Relaxed structures from a DFT study of these cases:
- an O vacancy with added NH near the interface of amorphous Al2O3 on amorphous InGaZnO4
- an O vacancy near the interface of amorphous Al2O3 on amorphous InGaZnO4

They can include metastable forms and reference structures, such as a clean host or a free molecule. Learned potentials proposed many of the starting structures, and made any amorphous part.

A periodic cell (Al52Ga20HIn20NO157Zn20, charge +2), relaxed in HSE06:
271
Lattice="11 0 0 0 11 0 0 0 25.6374" pbc="T T T"
O 7.587 9.47 0.233
O 0.275 9.914 0.238
Ga 8.315 3.762 0.315
In 2.605 3.959 0.501
O 5.702 7.194 0.637
Zn 6.946 0.242 0.668
Zn 3.559 0.562 0.685
In 9.42 9.08 1.048
Ga 5.701 5.316 1.07
O 8.997 5.333 1.095
In 3.588 7.522 1.07
O 1.405 7.719 1.135
O 5.866 3.241 1.179
In 10.969 6.141 1.17
O 3.851 5.401 1.312
O 9.097 2.687 1.62
Zn 0.006 2.894 1.622
O 3.353 9.832 1.605
O 0.418 0.965 1.735
O 3.078 2.224 1.66
Zn 1.474 9.659 1.823
O 0.931 4.473 2.217
O 5.849 0.308 2.353
O 9.667 7.552 2.533
O 8.813 10.589 2.471
Ga 5.826 2.134 2.575
O 6.388 5.582 2.868
Zn 8.454 5.82 2.936
Ga 10.376 0.309 3.076
O 4.294 7.717 3.08
Ga 2.862 2.035 3.453
Zn 8.869 2.881 3.518
O 0.42 9.744 3.496
In 4.281 9.893 3.479
O 1.058 6.719 3.744
O 7.168 2.103 3.843
O 4.616 2.694 3.892
Zn 4.995 4.697 3.963
Ga 1.363 4.877 3.988
Ga 10.759 8.002 3.956
In 7.373 10.924 4.096
O 2.944 0.375 4.179
O 9.319 4.565 4.281
Zn 2.876 7.138 4.257
In 6.009 7.343 4.282
O 1.688 3.016 4.432
O 6.03 9.397 4.431
O 10.14 1.478 4.481
O 3.224 5.206 4.587
O 7.895 6.918 4.989
Zn 1.622 10.202 5.02
O 2.968 8.84 5.143
Ga 5.73 2.424 5.49
O 8.748 10.084 5.463
O 6.152 4.242 5.564
Zn 0.149 2.984 5.706
O 10.647 8.16 5.761
O 6.579 0.885 5.923
O 0.874 4.912 5.919
In 8.23 5.035 5.94
O 5.073 6.858 6.145
In 9.778 0.542 6.436
In 2.825 4.054 6.372
In 8.643 8.251 6.515
O 4.163 2.338 6.607
Zn 0.273 6.551 6.689
O 0.845 10.774 6.73
In 3.859 8.288 6.939
Zn 2.771 0.939 7.101
O 9.804 2.567 7.077
O 1.56 2.57 7.271
O 4.157 10.38 7.313
Zn 5.633 5.38 7.36
O 9.386 6.348 7.351
O 1.738 7.69 7.607
In 6.377 10.821 7.631
O 7.472 4.429 7.795
O 7.064 8.825 7.77
Ga 0.819 9.303 7.864
O 8.453 0.426 8.119
O 3.984 4.505 8.067
In 8.136 2.561 8.472
O 6.113 1.884 8.629
Ga 4.436 2.704 8.555
O 10.135 9.115 8.638
In 0.352 3.007 8.875
Zn 8.599 5.53 8.974
O 4.165 8.304 9.093
O 3.361 1.157 9.174
Ga 3.892 10.223 9.189
O 5.889 6.117 9.254
O 1.965 9.762 9.324
O 9.548 3.838 9.617
Zn 2.238 7.611 9.568
In 6.307 8.136 9.578
O 10.956 1.174 9.747
O 5.724 10.347 9.761
In 9.373 10.919 9.927
Ga 9.932 7.939 10.09
Zn 1.663 0.466 10.159
O 8.294 7.061 10.2
O 1.78 3.777 10.29
Ga 4.65 5.272 10.287
O 0.422 6.931 10.294
O 4.574 3.412 10.375
Zn 6.187 1.216 10.496
O 8.125 1.531 10.561
O 3.098 6.338 10.827
Ga 3.079 2.819 11.325
O 9.723 9.377 11.295
In 1.075 5.364 11.468
In 9.25 2.91 11.614
O 2.153 1.298 11.783
Zn 7.432 6.259 11.909
Ga 4.206 7.58 11.887
O 3.335 9.333 11.857
O 5.362 5.963 11.965
O 5.893 8.492 11.955
O 5.271 1.111 12.153
O 10.84 3.918 12.319
O 8.013 4.482 12.341
Zn 5.027 10.266 12.348
O 10.053 1.258 12.883
Ga 0.895 1.223 13.114
N 3.57 3.583 13.051
Ga 9.771 8.859 13.066
O 8.265 7.695 13.195
O 0.565 8.196 13.332
Ga 2.244 9.152 13.341
Zn 3.993 5.44 13.434
O 4.948 3.544 13.508
O 3.392 7.325 13.534
O 1.101 5.526 13.621
Ga 5.823 1.942 13.657
H 3.008 3.2 13.812
Ga 6.679 8.432 13.771
O 7.578 2.374 13.997
Al 7.997 4.107 14.033
O 1.415 10.707 13.989
Al 0.201 4.051 14.088
O 6.263 10.19 14.084
O 1.186 2.598 14.254
O 9.492 9.9 14.533
Al 0.744 6.928 14.583
In 9.214 1.044 14.81
O 9.562 3.972 14.809
O 7.377 5.496 14.967
O 3.091 9.234 15.07
O 5.769 7.607 15.248
O 5.274 1.42 15.381
O 4.124 5.723 15.43
O 10.204 7.151 15.406
Al 3.658 7.55 15.41
Al 1.932 10.406 15.735
Al 6.163 10.918 15.695
O 1.985 6.813 15.779
O 3.072 3.416 15.898
Al 5.816 5.728 15.89
Al 8.652 6.425 15.949
Al 9.861 8.897 15.95
Al 1.406 2.526 16.082
O 0.7 4.291 16.051
Al 2.453 5.07 16.145
O 7.816 0.285 16.228
O 2.225 0.998 16.321
O 10.532 1.92 16.288
O 8.246 8.17 16.335
Al 4.586 2.735 16.44
O 0.438 9.599 16.407
Al 9.846 3.58 16.662
O 5.793 4.059 16.676
O 5.537 9.724 16.807
Al 6.571 8.221 16.952
O 8.917 5.13 17.129
O 8.113 2.778 17.208
O 3.954 7.672 17.317
O 6.651 6.38 17.369
Al 7.307 4.282 17.599
O 2.71 10.134 17.655
Al 7.915 1.137 17.79
O 2.519 5.223 17.901
Al 4.196 9.314 17.879
O 4.29 1.924 17.953
O 1.511 2.583 18.069
Al 0.953 9.559 18.139
Al 2.619 1.045 18.169
Al 2.745 6.883 18.388
O 10.31 3.5 18.489
O 6.495 0.528 18.644
O 1.378 7.93 18.604
O 9.361 0.81 18.745
Al 1.166 4.31 18.691
O 6.788 8.492 18.715
O 10.213 9.083 18.665
Al 10.906 1.805 18.756
O 0.893 0.214 18.85
O 0.107 5.728 18.904
Al 7.221 6.767 19.154
O 7.485 4.709 19.306
Al 9.457 5.027 19.26
Al 10.695 7.42 19.327
O 8.949 6.801 19.351
Al 5.122 1.489 19.496
O 4.569 9.331 19.637
Al 9.493 10.313 19.697
Al 6.397 9.953 19.815
O 3.343 0.848 19.892
O 3.49 6.732 19.978
O 5.97 6.366 20.345
O 1.894 4.246 20.375
O 0.477 1.924 20.492
O 5.998 2.787 20.463
O 8 10.206 20.529
Al 1 0.194 20.757
Al 6.16 4.604 20.804
Al 4.877 7.746 20.768
O 5.576 0.336 20.886
O 2.063 9.741 20.854
O 9.794 4.677 20.973
O 0.115 7.449 21.043
Al 3.764 10.432 20.977
Al 2.974 5.475 21.094
O 10.45 10.41 21.12
O 6.238 8.769 21.44
Al 1.33 3.007 21.522
O 4.396 4.559 21.649
Al 6.614 1.649 21.833
Al 1.668 8.168 21.797
Al 0.082 5.766 21.855
O 3.643 8.286 22.007
O 1.858 6.293 22.182
Al 7.607 9.62 22.151
O 8.273 2.344 22.264
O 7.196 4.854 22.307
Al 8.873 4.196 22.416
O 2.717 2.453 22.523
O 1.027 0.469 22.557
O 0.485 4.002 22.667
O 3.881 10.936 22.772
Al 4.168 3.362 22.934
Al 10.619 10.249 22.9
O 6.997 0.103 23.013
O 9.074 9.078 23
O 5.625 2.384 23.14
O 9.793 5.93 23.108
Al 2.491 0.854 23.331
O 0.776 8.861 23.288
O 5.048 6.467 23.567
Al 4.163 7.932 23.639
Al 6.59 5.77 23.712
Al 5.364 10.848 23.75
Al 9.296 7.462 23.77
Al 8.719 1.731 23.881
O 10.009 0.537 24.192
O 9.331 3.544 24.21
O 7.595 7.17 24.192
O 5.383 9.139 24.247
Al 0.113 3.938 24.352
O 4.085 3.484 24.696
O 2.845 8.057 24.771
O 2.158 0.536 24.984
Al 5.737 2.651 25.031
Al 1.055 8.397 25.021
O 6.709 4.624 25.104
O 5.212 0.819 25.241
O 7.52 1.964 25.189
O 10.284 7.662 25.235
Al 6.572 8.226 25.194
O 0.591 2.572 25.344
O 1.016 5.132 25.25
Al 0.45 0.746 25.504

A periodic cell (Al52Ga20HIn20NO157Zn20, charge +1, net moment 1 μB), relaxed in HSE06:
271
Lattice="11 0 0 0 11 0 0 0 25.6374" pbc="T T T"
O 7.572 9.468 0.23
O 0.261 9.912 0.226
Ga 8.298 3.753 0.298
In 2.58 3.957 0.482
O 5.678 7.193 0.616
Zn 6.93 0.24 0.672
Zn 3.547 0.558 0.678
Ga 5.681 5.314 1.048
In 9.405 9.082 1.04
O 8.969 5.33 1.068
In 3.567 7.519 1.069
O 1.387 7.717 1.126
O 5.843 3.242 1.165
In 10.945 6.138 1.151
O 3.831 5.396 1.297
O 3.065 2.224 1.643
O 9.084 2.684 1.607
Zn 10.992 2.897 1.618
O 3.328 9.838 1.606
O 0.393 0.964 1.724
Zn 1.451 9.657 1.818
O 0.907 4.489 2.188
O 5.818 0.307 2.344
O 9.646 7.545 2.514
O 8.781 10.591 2.455
Ga 5.788 2.131 2.559
O 6.367 5.588 2.837
Zn 8.429 5.816 2.911
Ga 10.347 0.306 3.062
O 4.272 7.717 3.065
Ga 2.834 2.037 3.436
Zn 8.841 2.878 3.501
O 0.386 9.739 3.481
In 4.239 9.896 3.486
O 1.049 6.724 3.728
O 7.139 2.104 3.82
O 4.587 2.693 3.876
Zn 4.959 4.705 3.932
Ga 10.735 7.989 3.942
Ga 1.331 4.883 3.972
In 7.347 10.935 4.098
O 2.901 0.385 4.184
O 9.31 4.567 4.242
In 6.003 7.353 4.241
O 1.62 3.02 4.35
Zn 2.873 7.123 4.267
O 5.999 9.41 4.422
O 10.096 1.466 4.468
O 3.189 5.187 4.574
O 7.878 6.919 4.965
Zn 1.573 10.199 5.024
O 2.934 8.85 5.112
Ga 5.721 2.45 5.473
O 6.145 4.268 5.496
O 8.714 10.081 5.455
Zn 0.136 2.947 5.652
O 10.605 8.138 5.738
O 6.589 0.924 5.934
O 0.846 4.916 5.911
In 8.241 5.033 5.915
O 5.015 6.871 6.06
In 9.749 0.534 6.437
In 2.784 4.069 6.392
In 8.616 8.242 6.51
O 4.172 2.38 6.592
Zn 0.259 6.564 6.706
O 0.782 10.751 6.719
In 3.849 8.317 6.903
Zn 2.785 0.968 7.047
O 9.77 2.584 7.04
O 1.52 2.521 7.157
Zn 5.617 5.397 7.263
O 9.356 6.339 7.343
O 4.146 10.423 7.256
O 1.714 7.726 7.606
In 6.371 10.831 7.63
O 7.435 4.4 7.723
O 7.055 8.838 7.769
Ga 0.809 9.334 7.91
O 3.995 4.532 8.034
O 8.44 0.431 8.119
In 8.083 2.551 8.461
Ga 4.43 2.729 8.555
O 6.087 1.883 8.667
O 10.132 9.114 8.679
In 0.234 3.017 8.751
Zn 8.488 5.535 8.954
O 4.179 8.357 8.999
O 3.339 1.186 9.113
O 5.929 6.148 9.108
Ga 3.884 10.261 9.141
O 1.974 9.811 9.344
O 9.411 3.81 9.592
Zn 2.266 7.663 9.573
In 6.282 8.145 9.59
O 10.936 1.174 9.677
O 5.7 10.364 9.746
O 1.663 3.908 9.936
In 9.373 10.903 9.935
Zn 1.664 0.551 10.14
Ga 9.964 7.93 10.142
Ga 4.686 5.332 10.196
O 8.318 7.066 10.204
O 4.51 3.462 10.364
O 0.483 6.984 10.367
Zn 6.157 1.188 10.539
O 8.102 1.466 10.597
O 3.214 6.442 10.733
Ga 2.847 3.042 11.136
O 9.735 9.383 11.331
In 1.196 5.382 11.489
In 9.239 2.863 11.596
O 2.17 1.443 11.739
O 5.54 5.988 11.787
Zn 7.531 6.275 11.923
O 3.354 9.275 11.941
Ga 4.272 7.484 11.977
O 5.894 8.527 11.999
O 10.946 3.759 12.143
O 5.333 1.125 12.244
O 8.105 4.48 12.414
Zn 4.991 10.282 12.447
O 2.72 4.272 12.457
H 5.803 4.178 12.603
O 10.115 1.255 12.913
Ga 0.968 1.328 13.124
Ga 9.77 8.904 13.113
O 8.291 7.713 13.228
Ga 2.205 9.179 13.35
N 5.398 3.841 13.482
O 0.55 8.268 13.45
Zn 3.905 5.138 13.61
O 0.664 5.633 13.62
O 3.46 7.123 13.569
Ga 5.902 2.022 13.707
Ga 6.691 8.434 13.79
Al 0.142 4.01 13.874
O 1.505 10.797 13.981
O 7.698 2.345 14.058
Al 8.08 4.094 14.111
O 6.263 10.18 14.13
O 1.122 2.659 14.354
O 9.49 9.924 14.591
Al 0.647 6.959 14.68
In 9.289 1.054 14.858
O 9.658 3.942 14.856
O 7.44 5.487 15.026
O 3.05 9.168 15.061
O 5.77 7.584 15.258
O 5.306 1.46 15.393
Al 3.648 7.488 15.393
O 4.129 5.699 15.563
O 10.18 7.209 15.597
Al 1.959 10.424 15.728
Al 6.187 10.939 15.714
O 1.971 6.743 15.771
O 3.088 3.424 15.915
Al 5.843 5.709 15.894
Al 9.831 8.954 16.05
Al 1.423 2.534 16.14
Al 8.615 6.472 16.087
O 7.835 0.277 16.261
O 2.267 1.007 16.337
Al 2.473 5.058 16.252
O 10.565 1.891 16.396
O 0.743 4.268 16.445
O 8.194 8.237 16.368
O 0.454 9.646 16.405
Al 4.589 2.735 16.476
Al 9.924 3.589 16.713
O 5.817 4.043 16.698
O 5.517 9.751 16.813
Al 6.522 8.232 16.953
O 8.134 2.757 17.234
O 8.932 5.106 17.186
O 3.959 7.686 17.332
O 6.699 6.385 17.361
Al 7.326 4.244 17.619
O 2.717 10.137 17.665
Al 7.924 1.124 17.815
Al 4.199 9.322 17.895
O 4.303 1.913 17.979
O 2.602 5.235 17.991
O 1.543 2.53 18.145
Al 0.965 9.559 18.125
Al 2.631 1.032 18.196
Al 2.768 6.904 18.422
O 10.3 3.472 18.559
Al 1.134 4.312 18.576
O 1.38 7.934 18.603
O 10.193 9.067 18.605
O 6.498 0.515 18.669
O 6.744 8.482 18.725
O 9.358 0.787 18.774
Al 10.91 1.783 18.763
O 0.884 0.18 18.878
O 0.09 5.735 18.874
Al 7.208 6.765 19.157
O 7.462 4.704 19.32
Al 9.455 5.023 19.252
O 8.935 6.805 19.348
Al 10.69 7.41 19.302
Al 5.122 1.469 19.516
O 4.564 9.332 19.659
Al 9.494 10.28 19.689
Al 6.391 9.946 19.826
O 3.359 0.821 19.913
O 3.48 6.766 20.024
O 1.836 4.266 20.352
O 5.958 6.364 20.35
O 0.452 1.885 20.522
O 5.989 2.78 20.469
O 8.003 10.165 20.528
Al 0.979 0.168 20.77
Al 6.15 4.6 20.794
Al 4.876 7.745 20.794
O 5.593 0.328 20.913
O 2.048 9.723 20.86
O 9.772 4.693 20.973
O 0.109 7.438 21.023
Al 3.747 10.399 21
Al 2.944 5.46 21.072
O 10.441 10.358 21.122
Al 1.306 3.017 21.486
O 6.234 8.761 21.467
O 4.372 4.547 21.632
Al 6.609 1.649 21.83
Al 0.075 5.758 21.839
Al 1.656 8.154 21.791
O 3.641 8.328 22.02
O 1.852 6.291 22.183
Al 7.605 9.617 22.159
O 8.262 2.342 22.257
O 7.181 4.848 22.304
Al 8.861 4.193 22.409
O 2.686 2.447 22.504
O 1.01 0.423 22.575
O 0.465 3.995 22.655
O 3.871 10.946 22.781
Al 4.144 3.347 22.913
Al 10.607 10.223 22.905
O 7.013 0.107 23.03
O 9.062 9.069 23.015
O 5.605 2.373 23.134
O 9.793 5.925 23.11
Al 2.47 0.855 23.326
O 0.756 8.828 23.286
O 5.036 6.481 23.539
Al 4.154 7.947 23.642
Al 6.571 5.77 23.697
Al 5.361 10.86 23.744
Al 9.286 7.45 23.771
Al 8.694 1.715 23.871
O 9.989 0.531 24.192
O 9.312 3.538 24.201
O 7.582 7.163 24.19
O 5.375 9.151 24.249
Al 0.094 3.94 24.336
O 4.061 3.481 24.676
O 2.837 8.062 24.773
O 2.143 0.545 24.983
Al 5.716 2.655 25.021
Al 1.043 8.388 25.018
O 6.68 4.619 25.086
O 5.202 0.823 25.24
O 7.502 1.968 25.183
O 0.999 5.137 25.227
O 10.266 7.658 25.238
Al 6.56 8.226 25.185
O 0.574 2.577 25.335
Al 0.432 0.749 25.493

A periodic cell (Al52Ga20HIn20NO157Zn20, charge +1, net moment 1 μB), relaxed in HSE06:
271
Lattice="11 0 0 0 11 0 0 0 25.6374" pbc="T T T"
O 7.573 9.463 0.212
O 0.256 9.9 0.218
Ga 8.297 3.752 0.306
In 2.581 3.949 0.496
O 5.685 7.19 0.627
Zn 6.921 0.229 0.66
Zn 3.543 0.546 0.675
In 9.401 9.068 1.044
Ga 5.681 5.308 1.064
O 8.977 5.324 1.076
In 3.568 7.517 1.062
O 1.383 7.707 1.11
O 5.841 3.222 1.168
In 10.951 6.127 1.154
O 3.831 5.396 1.287
O 3.058 2.208 1.641
O 9.08 2.678 1.607
Zn 10.99 2.877 1.617
O 3.334 9.81 1.585
O 0.387 0.946 1.72
Zn 1.454 9.643 1.813
O 0.92 4.465 2.183
O 5.815 0.29 2.325
O 9.655 7.53 2.513
O 8.797 10.565 2.468
Ga 5.808 2.111 2.566
O 6.373 5.568 2.85
Zn 8.436 5.8 2.928
Ga 10.362 0.284 3.078
O 4.283 7.7 3.068
Ga 2.846 2.018 3.44
Zn 8.854 2.857 3.514
O 0.406 9.719 3.484
In 4.26 9.875 3.468
O 1.062 6.704 3.705
O 7.159 2.063 3.819
O 4.601 2.668 3.882
Ga 10.748 7.97 3.942
Zn 4.989 4.678 3.969
Ga 1.351 4.863 3.97
O 2.908 0.349 4.146
In 7.369 10.91 4.116
O 9.307 4.549 4.255
Zn 2.878 7.11 4.265
In 6.007 7.33 4.274
O 1.64 3.001 4.367
O 6.019 9.386 4.404
O 10.114 1.451 4.477
O 3.21 5.176 4.574
O 7.887 6.9 4.988
Zn 1.601 10.175 5.03
O 2.96 8.823 5.129
Ga 5.71 2.413 5.498
O 6.163 4.222 5.527
O 8.738 10.071 5.482
Zn 0.144 2.951 5.679
O 10.622 8.117 5.736
O 6.573 0.882 5.934
O 0.862 4.909 5.897
In 8.247 5.011 5.94
O 5.049 6.842 6.111
In 2.798 4.052 6.391
In 9.766 0.534 6.465
In 8.641 8.229 6.537
O 4.153 2.344 6.598
Zn 0.273 6.546 6.71
O 0.815 10.741 6.726
In 3.863 8.293 6.929
O 9.761 2.588 7.048
Zn 2.762 0.945 7.1
O 1.517 2.539 7.198
Zn 5.641 5.385 7.344
O 4.155 10.391 7.291
O 9.382 6.318 7.356
O 1.722 7.699 7.618
In 6.374 10.819 7.654
O 7.447 4.417 7.769
O 7.063 8.82 7.788
Ga 0.822 9.318 7.92
O 3.998 4.508 8.039
O 8.445 0.423 8.137
In 8.102 2.552 8.502
Ga 4.423 2.713 8.568
O 6.094 1.889 8.663
O 10.142 9.076 8.673
In 0.253 3.017 8.806
Zn 8.557 5.512 8.991
O 4.193 8.321 9.03
O 3.347 1.164 9.117
O 5.929 6.117 9.231
Ga 3.89 10.22 9.179
O 1.98 9.776 9.354
O 10.974 1.124 9.619
O 9.447 3.795 9.639
Zn 2.239 7.599 9.578
In 6.303 8.137 9.613
O 5.708 10.367 9.775
O 1.653 3.905 10.04
In 9.386 10.908 9.958
Zn 1.688 0.521 10.148
O 8.325 7.051 10.216
Ga 9.981 7.907 10.155
Ga 4.678 5.303 10.28
O 4.505 3.444 10.386
O 0.479 6.929 10.418
Zn 6.167 1.212 10.539
O 8.115 1.482 10.594
O 3.201 6.415 10.762
Ga 2.864 3.038 11.198
O 9.736 9.372 11.32
In 1.181 5.331 11.615
O 2.201 1.423 11.737
In 9.22 2.843 11.704
Zn 7.537 6.246 11.934
O 5.898 8.478 11.947
O 3.385 9.351 11.869
O 5.445 5.936 11.959
Ga 4.221 7.527 11.955
O 5.291 1.185 12.226
O 10.943 3.7 12.299
O 8.096 4.488 12.4
Zn 5.025 10.308 12.393
O 2.801 4.234 12.576
O 10.156 1.111 12.829
Ga 0.971 1.271 13.079
Ga 9.787 8.91 13.104
O 8.307 7.717 13.201
Ga 2.293 9.116 13.348
Zn 4.322 5.009 13.375
O 0.553 8.283 13.433
O 3.307 7.32 13.523
Ga 5.954 2.068 13.647
O 0.628 5.616 13.686
Ga 6.698 8.402 13.742
O 7.802 2.192 13.817
O 1.552 10.758 13.947
N 5.838 3.929 13.996
Al 0.096 3.999 14.069
Al 7.835 4.068 14.088
O 6.282 10.151 14.069
O 1.13 2.563 14.36
O 9.475 9.898 14.603
Al 0.647 7.003 14.667
In 9.265 1.002 14.757
H 2.928 3.093 14.803
O 9.492 3.835 14.873
O 7.539 5.591 15.051
O 3.12 9.224 15.11
O 5.75 7.559 15.2
O 5.342 1.421 15.347
Al 3.653 7.506 15.343
O 4.089 5.7 15.415
O 10.216 7.245 15.641
O 3.175 3.373 15.705
Al 5.844 5.66 15.722
Al 1.966 10.432 15.686
Al 6.209 10.891 15.658
O 1.963 6.811 15.777
O 0.754 4.24 16.127
Al 2.43 5.098 16.094
Al 8.665 6.496 16.089
Al 9.828 8.973 16.087
O 7.829 0.304 16.236
Al 1.207 2.436 16.164
O 2.233 1.028 16.319
O 10.468 1.865 16.405
Al 4.7 2.683 16.428
O 8.185 8.233 16.394
O 0.463 9.685 16.39
Al 9.732 3.536 16.696
O 5.776 4.062 16.683
O 5.534 9.723 16.778
Al 6.493 8.17 16.929
O 8.938 5.134 17.219
O 8.043 2.817 17.259
O 3.969 7.667 17.299
O 6.645 6.331 17.353
Al 7.261 4.37 17.613
O 2.728 10.171 17.671
Al 7.89 1.149 17.788
Al 4.194 9.311 17.847
O 4.278 1.961 17.938
O 2.554 5.181 17.854
O 1.507 2.562 18.07
Al 0.981 9.578 18.099
Al 2.621 1.045 18.165
Al 2.744 6.867 18.332
O 10.303 3.487 18.5
O 6.464 0.53 18.633
Al 1.146 4.308 18.624
O 1.379 7.938 18.558
O 10.191 9.089 18.563
O 6.704 8.46 18.708
O 9.322 0.812 18.766
Al 10.873 1.79 18.761
O 0.872 0.207 18.852
O 0.111 5.737 18.865
Al 9.448 5.043 19.215
Al 7.193 6.764 19.157
O 7.451 4.739 19.332
O 8.936 6.826 19.321
Al 10.694 7.426 19.271
Al 5.114 1.502 19.486
O 4.536 9.344 19.626
Al 9.475 10.288 19.661
Al 6.364 9.944 19.793
O 3.344 0.876 19.878
O 3.46 6.726 19.941
O 1.869 4.238 20.331
O 5.941 6.374 20.358
O 0.451 1.907 20.493
O 5.982 2.793 20.455
O 7.982 10.154 20.49
Al 4.84 7.752 20.74
Al 0.969 0.179 20.751
Al 6.141 4.613 20.802
O 2.059 9.748 20.843
O 5.565 0.343 20.874
O 9.771 4.698 20.937
O 0.106 7.462 20.991
Al 3.752 10.456 20.951
Al 2.946 5.468 21.056
O 10.429 10.371 21.092
O 6.192 8.779 21.436
Al 1.307 3.014 21.491
O 4.363 4.554 21.633
Al 6.596 1.655 21.823
Al 0.052 5.778 21.814
Al 1.656 8.162 21.773
O 3.609 8.247 21.996
O 1.823 6.277 22.145
Al 7.579 9.612 22.128
O 8.258 2.342 22.246
O 7.179 4.849 22.303
Al 8.865 4.202 22.392
O 0.998 0.442 22.549
O 2.684 2.447 22.505
O 0.443 3.993 22.638
O 3.86 10.933 22.751
Al 4.138 3.358 22.921
Al 10.591 10.228 22.883
O 6.979 0.098 22.99
O 9.045 9.069 22.98
O 5.602 2.387 23.124
O 9.77 5.938 23.072
Al 2.463 0.844 23.315
O 0.749 8.838 23.265
O 5.025 6.446 23.574
Al 4.143 7.912 23.626
Al 6.571 5.757 23.709
Al 5.344 10.835 23.728
Al 9.271 7.457 23.757
Al 8.703 1.731 23.866
O 9.983 0.525 24.172
O 9.311 3.544 24.192
O 7.573 7.161 24.181
O 5.362 9.127 24.227
Al 0.097 3.922 24.33
O 4.056 3.47 24.683
O 2.825 8.048 24.754
O 2.138 0.525 24.969
Al 5.712 2.642 25.021
Al 1.034 8.383 25.004
O 6.687 4.612 25.099
O 5.192 0.808 25.217
O 7.5 1.958 25.17
O 0.996 5.12 25.222
O 10.26 7.653 25.218
Al 6.551 8.219 25.183
O 0.564 2.555 25.325
Al 0.428 0.732 25.492
